Relaxed surfaces of Y4Ni17Ru3 (P-62m)

Miller indices refer to the conventional cell with roughly a = 9.8 Å, c = 4.0 Å. A slab's termination, or an adsorbate's site, needn't be the most stable one. Unless it was free, the lattice is the bulk crystal's, which may come from another functional.

A (10-10) slab (34 Ni, 6 Ru and 8 Y atoms, net moment 13.1 μB), relaxed in r2SCAN with the first 24 atoms held:
48
Lattice="3.9422 0 0 0 9.8133 0 0 0 30.9452" pbc="T T F"
Y 0 0.028 11.924
Ru 1.971 2.432 11.924
Y 0 4.907 11.924
Ni 1.971 7.35 11.924
Ni 0 7.431 13.298
Ni 0 2.455 13.423
Ni 1.971 1.202 14.05
Ni 1.971 3.685 14.04
Ru 1.971 6.144 14.066
Ni 1.971 8.6 14.069
Ni 0 0 14.757
Ni 0 4.834 14.797
Y 0 7.346 16.149
Ni 1.971 0.011 16.151
Y 0 2.439 16.197
Ni 1.971 4.918 16.195
Ni 0 9.741 17.549
Ni 0 4.907 17.589
Ru 1.971 1.237 18.28
Ni 1.971 3.694 18.277
Ni 1.971 6.109 18.296
Ni 1.971 8.591 18.306
Ni 0 7.361 18.923
Ni 0 2.524 19.048
Ni 1.971 0.055 7.734
Ni 1.971 4.871 7.689
Y 0 2.425 7.776
Y 0 7.368 7.832
Ni 0 4.832 9.031
Ni 0 0.012 9.076
Ru 1.971 6.147 9.733
Ni 1.971 8.607 9.746
Ni 1.971 1.21 9.786
Ni 1.971 3.671 9.785
Ni 0 2.449 10.441
Ni 0 7.431 10.562
Y 0 0.005 20.414
Y 0 4.944 20.392
Ru 1.971 7.345 20.417
Ni 1.971 2.419 20.467
Ni 0 2.58 22.063
Ni 0 7.394 22.222
Ni 1.971 8.667 22.441
Ni 1.971 3.793 22.521
Ni 1.971 6.142 22.501
Ru 1.971 1.291 22.629
Ni 0 4.96 23.026
Ni 0 9.783 23.11

A (11-20) slab (51 Ni, 9 Ru and 12 Y atoms, net moment 22.3 μB), relaxed in r2SCAN with the first 24 atoms held:
72
Lattice="3.9422 0 0 0 16.9971 0 0 0 28.8793" pbc="T T F"
Ni 1.971 2.116 12.565
Ni 1.971 6.353 12.557
Ni 1.971 10.644 12.557
Ni 1.971 14.881 12.565
Ni 0 7.125 13.726
Ni 0 9.872 13.726
Ru 1.971 0 13.818
Ni 0 1.499 13.795
Y 0 4.274 13.811
Ni 1.971 8.499 13.807
Y 0 12.723 13.811
Ni 0 15.498 13.795
Ni 1.971 2.126 15.048
Ru 1.971 6.356 15.013
Ru 1.971 10.641 15.013
Ni 1.971 14.871 15.048
Y 0 0 16.222
Ni 1.971 4.227 16.239
Ni 1.971 12.77 16.239
Ni 0 2.833 16.25
Ni 0 5.626 16.323
Y 0 8.499 16.25
Ni 0 11.371 16.323
Ni 0 14.164 16.25
Ni 1.971 2.162 7.724
Ni 1.971 14.835 7.724
Ni 1.971 6.276 7.77
Ni 1.971 10.721 7.77
Ni 0 1.303 8.725
Ru 1.971 8.499 8.75
Ni 0 15.694 8.725
Ni 0 7.055 8.835
Ni 0 9.942 8.835
Ni 1.971 0 8.918
Y 0 4.218 8.94
Y 0 12.779 8.94
Ru 1.971 2.16 10.099
Ni 1.971 6.379 10.124
Ni 1.971 10.618 10.124
Ru 1.971 14.837 10.099
Y 0 0 11.334
Ni 1.971 4.285 11.324
Ni 0 5.673 11.347
Y 0 8.499 11.31
Ni 0 11.324 11.347
Ni 1.971 12.712 11.324
Ni 0 2.865 11.414
Ni 0 14.132 11.414
Ni 1.971 2.148 17.488
Ni 1.971 6.377 17.481
Ni 1.971 10.62 17.481
Ni 1.971 14.85 17.488
Ni 0 1.367 18.639
Ni 0 15.631 18.639
Y 0 4.22 18.668
Ni 0 6.987 18.695
Ni 0 10.01 18.695
Y 0 12.777 18.668
Ni 1.971 0 18.762
Ru 1.971 8.499 18.754
Ru 1.971 2.131 20
Ni 1.971 6.399 20
Ni 1.971 10.598 20
Ru 1.971 14.866 20
Y 0 0 21.041
Ni 1.971 4.297 21.026
Ni 0 5.537 20.997
Y 0 8.499 20.955
Ni 0 11.46 20.997
Ni 1.971 12.7 21.026
Ni 0 2.971 21.141
Ni 0 14.026 21.141

A (21-30) slab (68 Ni, 12 Ru and 16 Y atoms, net moment 28.3 μB), relaxed in r2SCAN with the first 44 atoms held:
96
Lattice="3.9422 0 0 0 25.9634 0 0 0 29.7578" pbc="T T F"
Ni 0 9.301 11.865
Ni 0 22.254 11.942
Y 0 19.467 12.45
Ni 1.971 0.007 12.471
Y 0 6.518 12.487
Ru 1.971 12.998 12.464
Ni 0 3.79 12.996
Ni 0 16.691 13.013
Ru 1.971 2.322 13.301
Ru 1.971 8.789 13.274
Ni 1.971 15.32 13.266
Ni 1.971 21.808 13.263
Ni 0 0.846 13.563
Ni 0 13.962 13.612
Ni 1.971 4.642 14.108
Y 0 11.127 14.084
Ni 1.971 17.595 14.074
Y 0 24.088 14.102
Ni 0 21.272 14.558
Ni 0 8.32 14.698
Ni 1.971 0.467 14.911
Ni 1.971 6.931 14.88
Ni 1.971 13.436 14.884
Ni 1.971 19.938 14.896
Ni 0 18.574 15.077
Ni 0 5.564 15.155
Y 0 2.776 15.662
Ni 1.971 9.28 15.684
Y 0 15.79 15.699
Ru 1.971 22.27 15.676
Ni 0 0 16.225
Ni 0 13.063 16.208
Ni 1.971 5.118 16.476
Ru 1.971 11.595 16.513
Ru 1.971 18.062 16.486
Ni 1.971 24.592 16.478
Ni 0 10.118 16.775
Ni 0 23.235 16.824
Ni 1.971 0.904 17.286
Y 0 7.397 17.314
Ni 1.971 13.915 17.32
Y 0 20.4 17.296
Ni 0 4.581 17.77
Ni 0 17.592 17.91
Ni 1.971 25.097 7.733
Ni 0 2.722 8.331
Ni 0 0.155 8.55
Ni 1.971 1.448 8.631
Ru 1.971 3.806 9.191
Y 0 23.25 9.357
Ni 0 20.37 9.92
Ni 0 7.39 9.989
Ru 1.971 18.98 9.985
Ni 0 4.849 10.135
Ni 1.971 6.116 10.101
Ni 1.971 12.525 10.131
Ru 1.971 25.423 10.059
Ni 0 17.678 10.449
Y 0 1.881 10.903
Ni 1.971 8.313 10.915
Ni 1.971 21.277 10.889
Y 0 14.797 10.995
Ni 0 11.886 11.273
Ni 0 25.014 11.493
Ni 1.971 4.159 11.612
Ni 1.971 23.584 11.648
Ni 1.971 10.654 11.712
Ni 1.971 17.184 11.68
Ni 1.971 3.256 18.12
Ni 1.971 16.2 18.094
Ni 1.971 22.708 18.104
Ni 1.971 9.772 18.166
Ni 0 1.902 18.3
Ni 0 14.815 18.371
Y 0 12.047 18.788
Ru 1.971 5.566 18.913
Ni 1.971 18.522 18.908
Y 0 25.088 18.871
Ni 0 9.142 19.291
Ni 0 22.363 19.38
Ru 1.971 1.405 19.709
Ni 1.971 7.908 19.661
Ni 1.971 14.449 19.652
Ru 1.971 20.846 19.773
Ni 0 19.343 19.986
Ni 0 6.663 20.091
Y 0 16.67 20.409
Y 0 3.719 20.5
Ni 1.971 23.196 20.565
Ni 0 0.829 21.209
Ni 1.971 6.054 21.229
Ni 1.971 18.962 21.279
Ni 1.971 25.473 21.256
Ni 0 24.209 21.385
Y 0 21.36 21.836
Ni 1.971 1.824 22.038

A (0001) slab (51 Ni, 9 Ru and 12 Y atoms, net moment 29 μB), relaxed in r2SCAN with the first 24 atoms held:
72
Lattice="9.8133 0 0 -4.9066 8.4985 0 0 0 25.1555" pbc="T T F"
Y 0 0 11.592
Y 4.878 0 11.592
Ni 7.289 1.374 11.592
Ni 2.452 1.499 11.592
Ni 4.907 2.833 11.592
Ni 0.072 2.873 11.592
Y -2.439 4.225 11.592
Y 2.467 4.274 11.592
Ni 4.979 5.626 11.592
Ni 0 5.666 11.592
Ni -2.455 6.999 11.592
Ni 2.382 7.125 11.592
Ru 2.474 0 13.563
Ni 7.37 0 13.563
Ru -1.237 2.143 13.563
Ni 1.222 2.116 13.563
Ni 3.705 2.126 13.563
Ni 6.12 2.145 13.563
Ni 4.896 4.227 13.563
Ni -0.011 4.271 13.563
Ni -3.685 6.382 13.563
Ni -1.202 6.372 13.563
Ni 1.213 6.353 13.563
Ru 3.67 6.356 13.563
Ni 7.268 1.359 7.653
Ni 2.449 1.525 7.653
Ni 4.907 2.833 7.693
Ni 0.096 2.884 7.653
Ni 5.003 5.615 7.653
Ni 0 5.666 7.693
Ni -2.457 6.973 7.653
Ni 2.361 7.14 7.653
Y 0 0 7.781
Y 4.866 0 7.821
Y -2.433 4.214 7.821
Y 2.474 4.284 7.821
Ru 2.467 0 9.571
Ni 7.352 0 9.614
Ru -1.234 2.136 9.571
Ni 1.231 2.132 9.614
Ni 3.7 2.135 9.622
Ni 6.114 2.137 9.622
Ni 4.905 4.227 9.622
Ni -0.001 4.272 9.622
Ni -3.676 6.367 9.614
Ni -1.207 6.364 9.622
Ni 1.208 6.362 9.622
Ru 3.673 6.362 9.571
Ni 4.907 2.833 15.521
Ni 0 5.666 15.521
Y 0 0 15.569
Y 4.98 0 15.574
Ni 2.49 1.362 15.563
Ni 7.388 1.476 15.563
Ni -0.065 2.838 15.563
Y 2.417 4.186 15.574
Y -2.49 4.312 15.574
Ni 4.841 5.661 15.563
Ni 2.482 7.023 15.563
Ni -2.416 7.136 15.563
Ni 7.386 0 17.458
Ni 1.214 2.102 17.458
Ni 3.74 2.088 17.467
Ni 6.135 2.195 17.467
Ni 4.845 4.216 17.467
Ni -0.062 4.283 17.467
Ni 1.228 6.304 17.467
Ni -3.693 6.396 17.458
Ni -1.167 6.41 17.467
Ru 2.466 0 17.643
Ru -1.233 2.136 17.643
Ru 3.674 6.363 17.643
